Relaxed structures from a DFT study of the reaction SiH3Cl(g) → SiH2Cl* + H* (dissociative adsorption) at two bonded surface atoms (bare Si and bare Si) on otherwise H-covered Si(110)

They can include metastable forms and reference structures, such as a clean host or a free molecule. Learned potentials proposed many of the starting structures, and made any amorphous part.

A slab (ClH25Si61), relaxed in r2SCAN+rVV10 with the first 24 atoms held:
87
Lattice="11.5311 0 0 0 10.8716 0 0 0 27.5" pbc="T T F"
H 0 0.499 6
H 3.844 0.499 6
H 7.687 0.499 6
H 1.922 3.578 6
H 5.766 3.578 6
H 9.609 3.578 6
H 0 5.934 6
H 3.844 5.934 6
H 7.687 5.934 6
H 1.922 9.014 6
H 5.766 9.014 6
H 9.609 9.014 6
Si 0 1.359 7.217
Si 3.844 1.359 7.217
Si 7.687 1.359 7.217
Si 1.922 2.718 7.217
Si 5.766 2.718 7.217
Si 9.609 2.718 7.217
Si 0 6.795 7.217
Si 3.844 6.795 7.217
Si 7.687 6.795 7.217
Si 1.922 8.154 7.217
Si 5.766 8.154 7.217
Si 9.609 8.154 7.217
Si 3.842 0.003 9.137
Si 1.923 4.073 9.13
Si 5.765 4.084 9.123
Si 9.613 4.079 9.131
Si 0.006 5.438 9.133
Si 3.839 5.436 9.129
Si 7.69 5.436 9.131
Si 1.922 9.515 9.131
Si 5.761 9.514 9.131
Si 9.61 9.513 9.129
Si 0 10.87 9.13
Si 7.686 10.867 9.124
Si 7.688 1.356 11.039
Si 1.928 2.713 11.047
Si 5.756 2.703 11.027
Si 9.613 2.711 11.044
Si 3.836 6.804 11.041
Si 7.682 6.798 11.049
Si 9.612 8.148 11.043
Si 3.841 1.338 11.078
Si 0.006 1.353 11.051
Si 0.008 6.799 11.055
Si 1.926 8.176 11.064
Si 5.759 8.158 11.053
Si 5.747 4.105 12.934
Si 7.694 10.841 12.937
Si 0.011 0.004 12.979
Si 1.912 4.053 12.974
Si 9.608 4.071 12.961
Si 0.003 5.428 12.967
Si 3.814 5.438 12.951
Si 7.694 5.43 12.964
Si 1.955 9.54 12.993
Si 5.754 9.512 12.979
Si 9.631 9.505 12.96
Si 3.877 0.062 13.067
Si 5.589 2.417 14.542
Si 7.662 1.353 14.839
Si 0.003 1.385 14.881
Si 1.982 2.662 14.862
Si 9.587 2.707 14.871
Si 0.007 6.796 14.876
Si 3.845 6.8 14.865
Si 7.698 6.799 14.87
Si 1.924 8.148 14.89
Si 5.774 8.136 14.889
Si 9.619 8.143 14.872
Si 3.781 1.145 15.209
H 5.778 3.789 15.935
H 7.592 0.477 16.045
H 11.517 0.502 16.089
H 1.909 3.572 16.051
H 9.551 3.577 16.087
H 0.003 5.928 16.093
H 3.838 5.9 16.069
H 7.722 5.919 16.081
H 1.922 8.991 16.123
H 5.776 8.99 16.114
H 9.607 9.016 16.086
Si 5.468 3.925 17.426
H 4.057 3.552 17.627
H 5.793 5.308 17.821
Cl 6.708 2.625 18.387

A slab (ClH25Si61), relaxed in r2SCAN+rVV10 with the first 24 atoms held:
87
Lattice="11.5311 0 0 0 10.8716 0 0 0 27.5" pbc="T T F"
H 0 0.499 6
H 3.844 0.499 6
H 7.687 0.499 6
H 1.922 3.578 6
H 5.766 3.578 6
H 9.609 3.578 6
H 0 5.934 6
H 3.844 5.934 6
H 7.687 5.934 6
H 1.922 9.014 6
H 5.766 9.014 6
H 9.609 9.014 6
Si 0 1.359 7.217
Si 3.844 1.359 7.217
Si 7.687 1.359 7.217
Si 1.922 2.718 7.217
Si 5.766 2.718 7.217
Si 9.609 2.718 7.217
Si 0 6.795 7.217
Si 3.844 6.795 7.217
Si 7.687 6.795 7.217
Si 1.922 8.154 7.217
Si 5.766 8.154 7.217
Si 9.609 8.154 7.217
Si 0 -0.001 9.129
Si 3.842 0.005 9.139
Si 1.923 4.073 9.129
Si 5.764 4.081 9.126
Si 9.612 4.079 9.13
Si 0.006 5.436 9.132
Si 3.839 5.436 9.129
Si 7.688 5.435 9.13
Si 1.922 9.516 9.13
Si 5.76 9.515 9.13
Si 9.609 9.514 9.128
Si 7.685 10.868 9.124
Si 7.687 1.357 11.039
Si 1.927 2.714 11.046
Si 5.756 2.707 11.038
Si 9.612 2.712 11.044
Si 3.835 6.804 11.041
Si 7.681 6.8 11.045
Si 9.613 8.146 11.039
Si 3.84 1.341 11.082
Si 0.005 1.354 11.05
Si 0.007 6.798 11.051
Si 1.924 8.175 11.061
Si 5.756 8.158 11.051
Si 5.747 4.123 12.938
Si 7.698 10.829 12.928
Si 0.008 -0.001 12.975
Si 1.911 4.06 12.969
Si 9.606 4.076 12.958
Si 0.001 5.433 12.966
Si 3.81 5.448 12.958
Si 7.695 5.441 12.965
Si 1.951 9.535 12.992
Si 5.752 9.511 12.976
Si 9.631 9.496 12.958
Si 3.87 0.055 13.066
Si 5.601 2.438 14.549
Si 7.667 1.345 14.817
Si -0.001 1.383 14.874
Si 1.97 2.67 14.855
Si 9.585 2.706 14.864
Si 0.005 6.796 14.878
Si 3.844 6.804 14.878
Si 7.693 6.801 14.876
Si 1.922 8.148 14.893
Si 5.771 8.141 14.887
Si 9.617 8.14 14.875
Si 3.776 1.162 15.188
H 5.805 3.624 15.94
H 7.588 0.494 16.044
H 1.886 3.58 16.043
H 11.516 0.506 16.086
H 9.539 3.567 16.087
H 0.002 5.923 16.092
H 3.852 5.907 16.08
H 7.7 5.912 16.079
H 1.913 9 16.12
H 5.776 9.002 16.108
H 9.61 9.021 16.084
H 3.891 3.318 17.418
Si 5.359 3.26 17.378
H 5.979 1.975 17.732
Cl 6.153 4.757 18.524

A slab (ClH25Si61), relaxed in r2SCAN+rVV10 with the first 24 atoms held:
87
Lattice="11.5311 0 0 0 10.8716 0 0 0 27.5" pbc="T T F"
H 0 0.499 6
H 3.844 0.499 6
H 7.687 0.499 6
H 1.922 3.578 6
H 5.766 3.578 6
H 9.609 3.578 6
H 0 5.934 6
H 3.844 5.934 6
H 7.687 5.934 6
H 1.922 9.014 6
H 5.766 9.014 6
H 9.609 9.014 6
Si 0 1.359 7.217
Si 3.844 1.359 7.217
Si 7.687 1.359 7.217
Si 1.922 2.718 7.217
Si 5.766 2.718 7.217
Si 9.609 2.718 7.217
Si 0 6.795 7.217
Si 3.844 6.795 7.217
Si 7.687 6.795 7.217
Si 1.922 8.154 7.217
Si 5.766 8.154 7.217
Si 9.609 8.154 7.217
Si -0.001 0 9.13
Si 3.842 0.003 9.136
Si 1.924 4.071 9.131
Si 5.765 4.084 9.129
Si 9.614 4.079 9.13
Si 0.008 5.436 9.131
Si 3.839 5.436 9.13
Si 7.69 5.435 9.13
Si 1.921 9.516 9.13
Si 5.761 9.514 9.129
Si 9.609 9.513 9.129
Si 7.684 10.868 9.123
Si 7.689 1.357 11.039
Si 5.757 2.707 11.045
Si 9.613 2.712 11.043
Si 3.833 6.802 11.044
Si 7.682 6.794 11.047
Si 9.613 8.142 11.038
Si 5.757 8.151 11.045
Si 3.841 1.343 11.075
Si 0.005 1.354 11.051
Si 1.926 2.715 11.051
Si 0.007 6.795 11.052
Si 1.925 8.175 11.059
Si 7.71 10.82 12.919
Si 0.011 0.002 12.977
Si 3.889 0.04 13.042
Si 1.908 4.063 12.976
Si 5.739 4.128 12.966
Si 9.603 4.069 12.96
Si 7.695 5.437 12.97
Si 11.527 5.431 12.968
Si 3.804 5.457 12.97
Si 1.95 9.534 12.992
Si 5.768 9.501 12.969
Si 9.642 9.487 12.959
Si 5.578 2.353 14.456
Si 7.648 1.334 14.817
Si 11.516 1.38 14.881
Si 1.951 2.675 14.864
Si 9.568 2.699 14.865
Si 0.005 6.795 14.878
Si 3.843 6.816 14.892
Si 7.692 6.798 14.881
Si 5.776 8.144 14.885
Si 9.616 8.137 14.881
Si 1.916 8.154 14.893
Si 3.761 1.173 15.163
H 7.564 0.473 16.032
H 11.509 0.499 16.089
H 1.908 3.563 16.068
H 9.529 3.561 16.084
H 0.01 5.921 16.091
H 3.855 5.914 16.085
H 7.688 5.908 16.083
H 1.88 9.016 16.111
H 5.803 9.022 16.092
H 9.611 9.024 16.084
H 3.722 9.728 17.589
H 5.542 0.462 17.854
Si 4.221 0.019 18.349
H 3.244 1.129 18.35
Cl 4.471 10.281 20.309
